Relaxed structures from a DFT study of interstitial H in amorphous In-Ga-Zn oxide (In:Ga:Zn = 1:1:2)

They can include metastable forms and reference structures, such as a clean host or a free molecule. Learned potentials proposed many of the starting structures, and made any amorphous part.

A periodic cell (Ga18HIn18O90Zn36, charge -1), relaxed in r2SCAN:
163
Lattice="12.801 0 0 0 12.801 0 0 0 12.801" pbc="T T T"
O 10.539 6.329 0.075
In 4.113 8.633 0.075
O 1.935 3.63 0.174
Zn 1.424 7.265 0.188
O 3.541 0.579 0.37
O 8.666 11.593 0.426
O 8.794 2.074 0.501
Zn 3.489 4.747 0.536
O 10.278 8.973 0.579
O 5.457 10.29 0.641
O 6.111 2.436 0.669
O 2.178 9.189 0.738
Zn 0.494 2.559 0.923
O 7.549 4.971 0.92
O 11.036 0.294 1.244
Zn 11.748 5.289 1.153
O 0.173 11.068 1.306
Zn 5.129 0.975 1.409
O 11.718 3.482 1.45
Ga 7.617 3.207 1.474
O 0.408 6.472 1.544
Zn 9.569 7.42 1.597
O 7.643 7.789 1.693
Zn 11.338 10.004 1.702
O 4.828 7.895 1.925
Ga 2.599 0.569 1.961
O 0.864 1.008 2.018
In 10.341 2.077 1.991
O 4.666 4.725 2.119
Zn 6.321 9.559 2.204
In 6.252 6.191 2.276
Zn 8.89 11.674 2.302
O 2.994 11.636 2.534
Ga 12.343 12.561 2.529
O 3.709 1.825 2.725
In 1.579 10.087 2.662
O 8.909 3.308 2.835
O 10.668 6.379 2.859
O 5.674 12.662 2.93
O 12.453 8.946 3.036
Ga 12.418 7.086 3.078
O 7.801 10.334 3.171
O 10.715 11.339 3.168
Ga 4.43 3.349 3.332
O 8.424 0.464 3.456
O 11.431 1.19 3.712
Ga 4.222 8.289 3.655
Ga 4.38 11.578 3.771
O 6.177 2.717 3.912
O 7.62 5.529 3.917
O 2.459 8.662 3.933
O 5.14 9.891 3.901
O 0.51 11.637 3.992
Ga 6.702 0.891 4.06
In 9.694 4.845 4.051
O 5.175 6.818 4.222
O 11.647 3.984 4.612
O 0.393 6.465 4.587
In 11.832 10.203 4.693
In 10.016 0.068 4.765
O 3.494 4.035 4.804
Ga 8.16 9.776 4.789
Ga 12.325 2.314 4.882
O 9.94 9.18 4.865
O 1.284 1.809 5.1
Zn 7.045 3.943 5.162
Zn 6.803 6.674 5.245
O 3.45 12.14 5.256
Zn 1.571 12.595 5.401
Zn 4.271 5.617 5.567
In 1.52 7.8 5.695
O 6.176 0.324 5.766
O 10.192 6.176 5.786
O 7.708 8.224 5.813
Ga 2.411 3.029 5.93
O 8.837 3.705 5.856
Ga 9.608 7.837 6.049
In 12.337 5.3 6.115
O 0.185 9.296 6.127
O 10.988 11.562 6.088
O 3.347 7.1 6.299
O 8.925 0.654 6.395
O 6.079 5.256 6.447
O 11.555 1.755 6.49
O 7.932 10.709 6.469
Zn 4.341 0.319 6.602
Ga 7.456 12.534 6.91
O 3.641 2.165 6.979
Zn 9.7 2.333 6.964
O 1.195 4.007 6.977
Zn 9.492 4.963 7.211
Zn 9.843 10.492 7.293
O 0.435 6.77 7.381
Zn 6.856 9.308 7.416
O 1.006 12.245 7.356
Zn 11.835 12.753 7.45
Zn 0.851 10.364 7.573
O 10.053 8.539 7.687
O 11.28 4.452 7.773
Zn 12.565 2.803 7.924
Zn 3.76 8.005 7.879
Zn 6.567 5.9 8.211
Zn 11.906 7.854 8.256
O 5.137 9.39 8.313
O 2.423 9.46 8.28
O 4.345 12.698 8.48
Zn 1.48 5.368 8.577
O 8.4 5.414 8.678
O 7.264 7.925 8.691
O 7.44 12.479 8.712
O 10.442 11.563 8.772
O 9.489 2.147 8.901
O 12.294 1.011 9.032
In 3.787 2.227 9.001
O 12.638 9.49 9.091
O 2.824 6.774 9.198
Zn 9.189 0.209 9.344
In 3.731 10.802 9.29
Zn 1.115 0.041 9.402
Zn 8.615 3.69 9.636
In 9.077 7.499 9.559
O 2.865 4.104 9.699
Zn 11.686 5.139 9.705
O 5.355 6.194 9.686
Zn 5.963 0.184 9.843
O 0.003 3.526 9.767
O 11.046 6.938 9.83
H 0.549 5.972 9.957
In 1.674 8.319 9.967
Ga 11.284 10.428 9.96
O 2.415 1.291 10.249
O 5.438 2.045 10.208
In 5.74 8.375 10.151
In 11.184 2.209 10.449
Ga 3.693 5.634 10.523
O 10.026 9.245 10.64
O 1.959 11.44 10.615
O 10.264 4.095 10.809
O 3.66 9.039 10.777
O 4.858 11.627 10.88
In 1.505 3.001 11.082
O 7.413 3.948 11.138
O 9.928 0.551 11.16
O 8.162 6.789 11.345
O 7.234 9.71 11.349
Zn 6.371 5.714 11.388
O 11.993 11.205 11.446
Zn 3.281 12.726 11.469
O 0.391 8.37 11.647
O 6.921 0.085 11.726
Ga 5.888 2.999 11.697
Zn 11.214 7.838 11.728
O 4.763 4.489 11.792
O 12.669 1.728 11.935
O 5.667 7.465 12.065
Zn 9.177 10.105 12.144
Ga 6.255 11.17 12.06
In 9.051 5.056 12.194
O 2.973 6.415 12.174
In 0.958 10.406 12.223
Zn 11.659 0.074 12.273
Ga 8.566 0.474 12.421
Zn 7.398 8.138 12.628

A periodic cell (Ga18HIn18O90Zn36, charge -1), relaxed in HSE06:
163
Lattice="12.801 0 0 0 12.801 0 0 0 12.801" pbc="T T T"
O 1.953 3.599 0.124
O 10.531 6.302 0.072
In 4.134 8.669 0.093
Zn 1.435 7.306 0.196
O 3.575 0.532 0.387
O 8.825 2.059 0.493
Zn 3.476 4.744 0.515
O 8.702 11.602 0.461
O 10.251 8.961 0.595
O 6.146 2.405 0.665
O 2.217 9.221 0.736
O 5.492 10.274 0.66
Zn 0.513 2.575 0.892
O 7.559 4.963 0.901
O 11.077 0.327 1.22
Zn 11.759 5.294 1.159
O 0.172 11.055 1.296
Zn 5.134 0.976 1.439
Ga 7.649 3.199 1.438
O 11.745 3.485 1.456
O 0.418 6.478 1.546
Zn 9.556 7.396 1.6
O 7.627 7.755 1.704
Zn 11.333 10.002 1.701
O 0.871 0.99 1.946
O 4.819 7.877 1.925
Ga 2.606 0.56 1.953
In 10.372 2.09 1.977
O 4.666 4.71 2.113
Zn 6.31 9.526 2.247
In 6.238 6.172 2.277
Zn 8.851 11.657 2.346
Ga 12.351 12.558 2.51
In 1.572 10.08 2.644
O 2.971 11.639 2.566
O 3.695 1.834 2.713
O 8.922 3.299 2.809
O 10.666 6.362 2.856
O 12.436 8.947 3.039
O 5.646 12.657 2.975
Ga 12.412 7.09 3.066
O 7.795 10.292 3.214
O 10.71 11.345 3.159
Ga 4.433 3.343 3.334
O 8.4 0.434 3.507
Ga 4.193 8.265 3.65
O 11.429 1.188 3.696
Ga 4.355 11.559 3.795
O 6.154 2.693 3.948
O 7.612 5.51 3.905
O 2.429 8.632 3.887
O 5.098 9.869 3.904
In 9.68 4.832 4.038
O 0.501 11.64 3.975
Ga 6.683 0.876 4.097
O 5.175 6.807 4.207
O 11.625 3.966 4.609
O 0.361 6.461 4.578
In 11.844 10.213 4.689
In 10.032 0.073 4.766
O 3.513 4.015 4.818
Ga 8.186 9.762 4.829
Ga 12.323 2.303 4.875
O 9.964 9.185 4.917
O 1.278 1.78 5.076
Zn 7.023 3.945 5.164
Zn 6.806 6.678 5.222
O 3.433 12.101 5.291
Zn 1.557 12.572 5.407
Zn 4.264 5.628 5.566
In 1.493 7.782 5.669
O 6.168 0.304 5.802
O 8.82 3.689 5.832
O 10.172 6.175 5.774
O 7.725 8.207 5.832
Ga 2.421 2.984 5.904
In 12.304 5.289 6.088
Ga 9.623 7.838 6.09
O 0.249 9.33 6.092
O 11.006 11.569 6.074
O 3.34 7.151 6.231
O 8.932 0.638 6.395
O 6.078 5.278 6.448
O 11.549 1.739 6.47
O 7.945 10.691 6.496
Zn 4.334 0.271 6.639
Zn 9.708 2.329 6.944
O 1.186 3.982 6.888
Ga 7.473 12.513 6.907
O 3.609 2.117 6.995
Zn 9.432 4.969 7.164
Zn 9.905 10.491 7.299
O 0.397 6.702 7.369
Zn 6.843 9.308 7.437
O 0.97 12.234 7.414
Zn 11.835 0.001 7.476
Zn 0.848 10.328 7.618
O 11.214 4.392 7.725
O 10.066 8.535 7.72
Zn 12.598 2.882 7.917
Zn 3.718 7.986 7.865
Zn 6.58 5.897 8.218
O 5.116 9.355 8.338
Zn 11.963 7.82 8.368
O 2.386 9.397 8.376
Zn 1.535 5.289 8.513
O 4.298 12.649 8.523
O 8.405 5.4 8.675
O 7.271 7.937 8.715
O 7.42 12.456 8.704
O 10.485 11.638 8.754
O 9.455 2.139 8.889
O 12.37 1.225 9.021
In 3.812 2.18 9.01
O 2.914 6.63 9.106
O 12.577 9.527 9.08
Zn 9.146 0.198 9.341
Zn 1.154 0.076 9.37
In 3.696 10.741 9.351
Zn 8.553 3.672 9.615
O 0.248 4.005 9.642
Zn 11.466 5.11 9.617
In 9.072 7.57 9.592
O 2.977 4.035 9.694
O 5.419 6.169 9.725
Zn 5.949 0.133 9.852
H 0.566 6.723 9.934
O 10.995 6.914 9.88
In 1.688 8.145 10.018
Ga 11.289 10.478 9.965
O 5.456 2.007 10.22
In 5.723 8.331 10.155
O 2.4 1.323 10.262
In 11.104 2.195 10.409
Ga 3.741 5.587 10.494
O 10.036 9.293 10.646
O 1.982 11.468 10.637
O 10.241 4.046 10.794
O 3.637 8.971 10.795
O 4.859 11.581 10.901
In 1.493 3.072 11.016
O 9.916 0.549 11.145
O 7.424 3.925 11.155
O 8.163 6.79 11.349
Zn 6.378 5.702 11.439
O 7.246 9.686 11.371
O 12.047 11.307 11.392
Zn 3.293 12.752 11.466
O 6.954 0.035 11.719
Ga 5.894 2.979 11.701
O 12.62 1.865 11.832
O 4.791 4.473 11.811
Zn 11.231 7.865 11.773
O 0.345 8.464 11.765
O 2.925 6.363 12.115
O 5.647 7.466 12.074
Ga 6.265 11.143 12.065
In 9.051 5.066 12.17
Zn 9.165 10.104 12.168
In 0.962 10.43 12.207
Zn 11.686 0.143 12.252
Ga 8.579 0.456 12.433
Zn 7.377 8.119 12.643

A periodic cell (Ga18HIn18O90Zn36, charge -1), relaxed in r2SCAN:
163
Lattice="12.801 0 0 0 12.801 0 0 0 12.801" pbc="T T T"
O 1.926 3.696 0.128
In 4.129 8.575 0.132
O 10.446 6.263 0.192
O 3.562 0.56 0.343
Zn 1.483 7.177 0.42
O 8.713 11.605 0.443
O 8.762 2.078 0.535
Zn 3.515 4.743 0.57
O 10.312 8.95 0.609
O 6.077 2.465 0.67
O 5.47 10.27 0.653
Zn 0.515 2.572 0.88
O 2.196 8.995 0.925
O 7.5 4.961 0.951
O 11.06 0.301 1.233
Zn 11.719 5.27 1.243
O 0.251 11.064 1.312
Zn 5.145 0.959 1.382
O 11.714 3.446 1.417
Ga 7.581 3.202 1.521
O 0.417 6.352 1.718
Zn 9.567 7.43 1.682
O 7.664 7.815 1.722
Zn 11.422 9.994 1.69
Ga 2.613 0.554 1.931
O 0.882 1.007 1.967
In 10.332 2.069 2.004
O 4.889 7.885 2.025
O 4.675 4.753 2.147
Zn 6.358 9.592 2.223
In 6.266 6.206 2.27
Zn 8.97 11.677 2.313
O 3.017 11.63 2.531
Ga 12.373 12.555 2.514
O 3.715 1.826 2.692
In 1.616 10.055 2.717
O 8.915 3.335 2.835
O 5.714 12.682 2.912
O 10.653 6.403 2.952
O 12.483 8.934 3.075
Ga 12.414 7.076 3.178
O 7.84 10.367 3.187
O 10.777 11.332 3.168
Ga 4.442 3.342 3.314
O 8.49 0.486 3.455
O 11.464 1.186 3.691
Ga 4.236 8.353 3.714
O 6.212 2.725 3.846
Ga 4.407 11.623 3.764
O 7.55 5.559 3.93
O 5.171 9.943 3.908
Ga 6.76 0.9 4.036
O 0.544 11.62 4.003
In 9.654 4.851 4.071
O 2.494 8.703 4.145
O 5.036 6.91 4.478
O 11.63 3.991 4.594
O 0.379 6.495 4.705
In 11.87 10.196 4.728
In 10.069 0.089 4.792
O 3.515 4.031 4.782
Ga 8.191 9.799 4.804
Ga 12.34 2.328 4.856
O 9.965 9.183 4.882
O 1.297 1.803 5.045
Zn 6.994 3.949 5.162
O 3.482 12.208 5.24
Zn 6.76 6.697 5.284
Zn 1.59 12.598 5.391
O 6.227 0.368 5.748
Zn 4.237 5.585 5.676
O 8.795 3.693 5.822
O 10.141 6.178 5.827
In 1.531 7.773 5.841
O 7.714 8.238 5.814
Ga 2.418 3.011 5.87
In 12.258 5.284 6.139
Ga 9.61 7.862 6.08
O 11.012 11.557 6.107
O 0.165 9.264 6.222
O 8.97 0.671 6.419
O 11.574 1.743 6.449
O 6.082 5.24 6.491
O 7.947 10.724 6.483
Zn 4.389 0.376 6.579
O 3.073 6.667 6.775
O 1.188 3.99 6.907
Ga 7.488 12.558 6.909
O 3.666 2.217 6.952
Zn 9.756 2.374 6.965
Zn 9.336 4.973 7.176
Zn 9.855 10.527 7.326
O 1.004 12.267 7.331
Zn 6.818 9.308 7.384
O 0.339 6.667 7.494
Zn 11.851 12.796 7.459
Zn 0.86 10.387 7.635
O 11.137 4.315 7.692
O 10.047 8.569 7.718
Zn 12.626 2.864 7.929
Zn 3.68 7.932 8.117
Zn 1.854 5.484 8.196
Zn 6.523 5.95 8.251
Zn 11.933 7.909 8.304
O 5.109 9.36 8.269
O 2.429 9.475 8.334
O 4.409 12.76 8.445
O 8.35 5.408 8.706
O 7.262 7.945 8.697
O 7.462 12.488 8.713
O 10.477 11.618 8.795
O 9.479 2.165 8.902
O 12.364 1.172 8.992
In 3.854 2.344 8.967
O 12.611 9.528 9.142
In 3.787 10.866 9.232
Zn 1.201 0.171 9.299
Zn 9.191 0.241 9.358
Zn 11.357 5.069 9.532
O 2.513 6.866 9.506
In 9.08 7.526 9.548
Zn 8.529 3.651 9.644
O 2.888 4.234 9.587
O 5.218 6.324 9.648
Zn 5.996 0.223 9.843
O 12.784 3.803 9.778
O 11.038 6.887 9.801
Ga 11.276 10.468 10.007
O 2.456 1.461 10.201
O 5.492 2.094 10.178
In 5.805 8.463 10.195
In 1.703 8.642 10.27
In 11.189 2.264 10.439
O 2.037 11.627 10.447
Ga 3.619 5.725 10.595
O 10.054 9.22 10.675
O 10.161 4.068 10.823
O 3.86 9.115 10.822
O 4.888 11.688 10.853
In 1.498 3.127 11.012
O 7.351 4.01 11.135
O 9.937 0.604 11.168
H 0.174 6.46 11.203
Zn 6.316 5.75 11.348
O 8.186 6.811 11.336
Zn 3.291 0.022 11.401
O 7.27 9.74 11.377
O 11.951 11.219 11.514
O 0.221 7.332 11.625
Ga 5.859 3.023 11.707
O 6.929 0.098 11.763
O 4.715 4.495 11.757
Zn 11.061 7.759 11.821
O 12.697 1.784 11.866
O 5.723 7.448 12.115
Ga 6.23 11.183 12.067
In 8.98 5.044 12.225
Zn 9.212 10.119 12.176
In 1.029 10.469 12.187
Zn 11.682 0.133 12.259
O 3.066 6.459 12.321
Ga 8.582 0.48 12.438
Zn 7.443 8.145 12.648

A periodic cell (Ga18HIn18O90Zn36, charge -1), relaxed in HSE06:
163
Lattice="12.801 0 0 0 12.801 0 0 0 12.801" pbc="T T T"
O 1.93 3.685 0.109
In 4.143 8.574 0.137
O 10.441 6.245 0.182
O 3.57 0.549 0.361
Zn 1.487 7.195 0.42
O 8.791 2.053 0.538
O 8.755 11.606 0.451
Zn 3.518 4.736 0.565
O 10.32 8.94 0.602
O 5.489 10.251 0.646
O 6.11 2.455 0.66
Zn 0.524 2.567 0.876
O 7.527 4.949 0.936
O 2.235 8.982 0.945
O 11.088 0.315 1.235
Zn 11.725 5.273 1.238
O 0.261 11.048 1.288
Zn 5.137 0.989 1.403
O 11.734 3.451 1.433
Ga 7.621 3.192 1.486
O 0.415 6.363 1.717
Zn 9.572 7.414 1.666
O 7.668 7.785 1.708
Zn 11.42 9.997 1.689
Ga 2.618 0.555 1.938
O 0.89 1.003 1.966
In 10.36 2.076 1.994
O 4.913 7.866 2.025
O 4.688 4.745 2.153
In 6.283 6.184 2.25
Zn 6.344 9.575 2.235
Zn 8.935 11.667 2.331
Ga 12.382 12.552 2.507
O 2.999 11.636 2.55
O 3.703 1.853 2.683
In 1.613 10.051 2.696
O 8.925 3.32 2.825
O 10.648 6.39 2.949
O 5.689 12.696 2.938
O 12.475 8.933 3.075
Ga 12.402 7.076 3.171
O 7.834 10.331 3.201
O 10.77 11.331 3.158
Ga 4.442 3.348 3.337
O 8.461 0.456 3.487
O 11.455 1.189 3.695
Ga 4.223 8.345 3.695
Ga 4.389 11.624 3.775
O 6.184 2.713 3.906
O 7.544 5.55 3.917
O 5.138 9.942 3.894
O 0.536 11.621 3.984
Ga 6.739 0.897 4.065
In 9.649 4.838 4.066
O 2.483 8.692 4.112
O 5.016 6.929 4.497
O 11.621 3.99 4.605
O 0.362 6.492 4.696
In 11.874 10.205 4.716
In 10.068 0.084 4.777
O 3.511 4.032 4.804
Ga 8.197 9.795 4.821
Ga 12.332 2.328 4.859
O 9.971 9.197 4.911
O 1.287 1.812 5.058
Zn 6.987 3.955 5.18
Zn 6.751 6.7 5.256
O 3.478 12.217 5.252
Zn 1.584 12.596 5.39
Zn 4.226 5.603 5.686
O 6.224 0.362 5.776
O 8.795 3.696 5.818
O 10.134 6.182 5.81
In 1.517 7.771 5.802
O 7.718 8.231 5.814
Ga 2.412 3.013 5.884
In 12.255 5.286 6.132
Ga 9.608 7.859 6.082
O 11.018 11.565 6.085
O 0.211 9.293 6.179
O 8.975 0.656 6.404
O 11.573 1.752 6.452
O 6.076 5.26 6.491
O 7.944 10.718 6.489
Zn 4.385 0.375 6.604
O 3.05 6.703 6.764
O 1.184 4.003 6.906
Ga 7.498 12.554 6.912
O 3.645 2.22 6.983
Zn 9.747 2.361 6.952
Zn 9.346 4.977 7.165
Zn 9.874 10.524 7.308
O 0.994 12.262 7.337
Zn 6.815 9.303 7.391
Zn 11.856 0.007 7.455
O 0.322 6.678 7.472
Zn 0.867 10.375 7.637
O 11.142 4.333 7.686
O 10.042 8.561 7.716
Zn 12.617 2.881 7.931
Zn 3.657 7.963 8.11
Zn 1.841 5.514 8.191
Zn 6.53 5.951 8.253
Zn 11.924 7.895 8.329
O 5.109 9.357 8.284
O 2.433 9.503 8.382
O 4.4 12.738 8.463
O 8.354 5.404 8.694
O 7.264 7.948 8.711
O 7.468 12.506 8.71
O 10.482 11.618 8.781
O 9.486 2.17 8.892
O 12.371 1.189 8.993
In 3.851 2.38 8.985
O 12.598 9.525 9.126
Zn 1.215 0.182 9.296
Zn 9.202 0.244 9.35
In 3.79 10.867 9.269
Zn 11.333 5.062 9.534
O 2.516 6.882 9.508
Zn 8.531 3.652 9.635
O 2.883 4.25 9.594
In 9.077 7.546 9.554
O 5.219 6.316 9.651
Zn 5.993 0.222 9.837
O 12.779 3.816 9.787
O 11.014 6.881 9.807
Ga 11.277 10.47 9.993
O 2.458 1.489 10.198
O 5.48 2.095 10.183
In 5.801 8.451 10.195
In 1.72 8.643 10.296
In 11.191 2.263 10.43
O 2.042 11.655 10.479
Ga 3.615 5.734 10.597
O 10.058 9.226 10.666
O 10.155 4.053 10.826
O 3.888 9.116 10.835
O 4.894 11.695 10.866
In 1.482 3.134 11.006
O 7.353 4.005 11.13
O 9.942 0.615 11.159
H 0.173 6.418 11.242
Zn 6.309 5.742 11.333
O 8.183 6.809 11.322
Zn 3.302 0.053 11.405
O 7.273 9.726 11.38
O 11.953 11.237 11.487
O 0.216 7.298 11.63
Ga 5.865 3.026 11.706
O 6.957 0.067 11.757
O 4.721 4.488 11.756
Zn 11.067 7.751 11.82
O 12.688 1.8 11.857
O 5.713 7.438 12.105
Ga 6.234 11.168 12.058
In 8.978 5.057 12.196
Zn 9.219 10.114 12.177
In 1.01 10.466 12.152
Zn 11.681 0.141 12.252
O 3.065 6.449 12.317
Ga 8.598 0.464 12.434
Zn 7.426 8.129 12.642

A periodic cell (Ga18HIn18O90Zn36, charge -1), relaxed in r2SCAN:
163
Lattice="12.801 0 0 0 12.801 0 0 0 12.801" pbc="T T T"
In 4.153 8.43 0.099
O 1.64 3.821 0.165
Zn 1.382 7.448 0.286
O 3.579 0.595 0.361
O 8.758 2.033 0.496
O 6.049 2.53 0.545
O 10.364 8.735 0.536
O 8.865 11.555 0.461
Zn 3.409 4.873 0.638
O 5.498 10.103 0.627
Zn 0.361 2.233 0.659
O 2.282 9.247 0.825
Zn 0.13 4.91 0.94
O 7.22 5.067 0.888
O 11.688 3.48 1.071
O 11.058 0.405 1.214
Ga 7.609 3.315 1.249
O 0.123 11.014 1.257
Zn 5.168 1.059 1.374
Zn 9.463 7.35 1.702
Zn 11.343 9.866 1.702
O 0.695 6.484 1.778
O 7.58 7.841 1.775
Ga 2.625 0.542 1.94
O 0.869 0.915 1.927
In 10.329 2.183 1.973
O 4.774 7.758 2.009
O 4.53 4.724 2.21
Zn 6.406 9.532 2.238
In 6.156 6.154 2.366
Zn 8.963 11.73 2.369
O 3.007 11.607 2.486
Ga 12.298 12.503 2.485
O 3.697 1.808 2.724
O 8.853 3.44 2.687
In 1.582 10.053 2.708
O 5.728 12.703 2.87
O 10.589 6.485 2.986
Ga 12.369 7.018 3.111
O 12.483 8.892 3.057
O 10.785 11.28 3.069
O 7.819 10.423 3.226
Ga 4.394 3.321 3.388
O 8.481 0.513 3.545
O 11.422 1.2 3.633
Ga 4.198 8.313 3.69
Ga 4.434 11.588 3.676
O 5.161 9.892 3.82
O 0.52 11.581 3.925
O 6.113 2.701 4.015
In 9.604 4.875 4.03
O 7.503 5.559 3.978
Ga 6.721 0.904 4.068
O 2.467 8.691 4.128
O 11.581 3.96 4.511
O 5.018 6.902 4.515
O 0.345 6.413 4.639
In 11.84 10.191 4.695
Ga 12.324 2.313 4.818
O 3.469 4.033 4.845
Ga 8.19 9.818 4.825
In 10.056 0.247 4.909
O 1.275 1.784 4.942
O 9.948 9.171 4.861
Zn 6.973 3.943 5.23
O 3.493 12.118 5.154
Zn 1.608 12.568 5.268
Zn 6.743 6.703 5.352
Zn 4.249 5.55 5.741
O 6.204 0.272 5.757
O 8.8 3.691 5.818
O 10.121 6.162 5.841
In 1.491 7.694 5.774
O 7.714 8.25 5.846
Ga 2.379 2.942 5.854
O 10.985 11.574 6.038
In 12.212 5.232 6.087
Ga 9.611 7.857 6.071
O 0.101 9.178 6.195
O 11.515 1.684 6.379
Zn 4.348 0.238 6.544
O 7.978 10.731 6.512
O 8.934 0.72 6.561
O 6.09 5.257 6.571
O 3.045 6.655 6.796
O 3.599 2.06 6.883
O 1.121 3.913 6.864
Ga 7.464 12.544 6.946
Zn 9.774 2.43 7.066
O 1.013 12.177 7.082
Zn 9.288 4.977 7.189
Zn 9.886 10.549 7.297
O 0.33 6.617 7.411
Zn 11.997 12.766 7.42
Zn 6.944 9.305 7.477
Zn 0.966 10.366 7.49
O 11.124 4.255 7.675
O 10.054 8.59 7.704
Zn 12.659 2.818 7.963
Zn 3.933 7.885 7.968
Zn 1.833 5.399 8.145
Zn 11.956 7.958 8.127
O 2.519 9.351 8.228
O 5.199 9.41 8.298
Zn 6.523 5.905 8.398
O 4.356 12.681 8.443
O 10.55 11.645 8.735
O 8.402 5.467 8.761
O 7.327 7.937 8.803
O 7.472 12.455 8.755
In 3.726 2.078 8.903
O 12.348 1.151 8.978
O 9.453 2.239 9.001
O 12.741 9.529 9.044
Zn 9.236 0.267 9.282
O 4.884 6.541 9.326
In 3.757 10.809 9.251
O 2.953 4.091 9.367
Zn 11.382 5.093 9.463
In 9.176 7.517 9.625
O 11.193 6.957 9.734
O 12.789 3.785 9.826
O 2.071 6.474 9.778
Zn 6.044 0.154 9.903
Zn 8.538 3.758 9.856
Ga 11.422 10.515 9.901
In 1.706 8.464 9.992
Zn 0.784 0.23 10.208
In 5.784 8.414 10.189
O 5.221 1.856 10.32
O 2.386 1.426 10.359
In 11.166 2.285 10.443
Ga 3.621 5.699 10.532
O 10.216 9.335 10.656
O 2.118 11.513 10.672
O 6.961 4.082 10.848
O 3.721 8.994 10.782
O 4.93 11.562 10.84
In 1.667 3.301 10.95
O 10.212 4.134 10.873
O 9.89 0.555 11.145
O 12.303 11.474 11.191
Zn 3.482 0.063 11.396
H 12.524 5.801 11.357
O 7.323 9.692 11.382
Ga 5.61 3.09 11.608
O 8.615 6.876 11.561
O 12.717 1.514 11.697
O 4.243 4.342 11.714
Zn 11.409 7.966 11.661
O 0.498 8.616 11.698
Zn 6.987 5.699 11.842
O 6.897 12.799 11.865
O 5.824 7.307 11.983
Ga 6.242 11.082 12.089
O 12.149 6.103 12.198
Zn 9.242 10.039 12.169
In 1.153 10.56 12.295
Zn 11.46 12.776 12.266
Ga 8.56 0.418 12.448
O 3.028 6.571 12.404
In 10.02 5.228 12.684
Zn 7.478 8.144 12.674
